Relaxed structures from a DFT study of gaseous NO3; name: the neutral radical of the nitrato ligand

They can include metastable forms and fragments. An ion may have rearranged or come apart. Learned potentials proposed many of the starting structures.

The neutral form of the molecule with SMILES [O][N+](=O)[O-] (1 N and 3 O atoms, doublet), relaxed in ωB97X-D3(BJ):
4
pbc="F F F"
O -1.09 -0.617 -0.07
N -0.056 -0.033 -0.003
O 0.082 1.205 -0.094
O 1.063 -0.554 0.167

The cation of the molecule with SMILES [O][N+](=O)[O-] (1 N and 3 O atoms, charge +1, triplet), relaxed in ωB97X-D3(BJ):
4
pbc="F F F"
O -1.125 -0.684 -0.068
N -0.612 0.301 -0.09
O -0.123 1.298 -0.116
O 1.86 -0.915 0.273

The anion of the molecule with SMILES [O][N+](=O)[O-] (1 N and 3 O atoms, charge -1, singlet), relaxed in ωB97X-D3(BJ):
4
pbc="F F F"
O -0.915 -0.851 -0.03
N 0 0 0
O -0.28 1.217 0.051
O 1.195 -0.366 -0.021
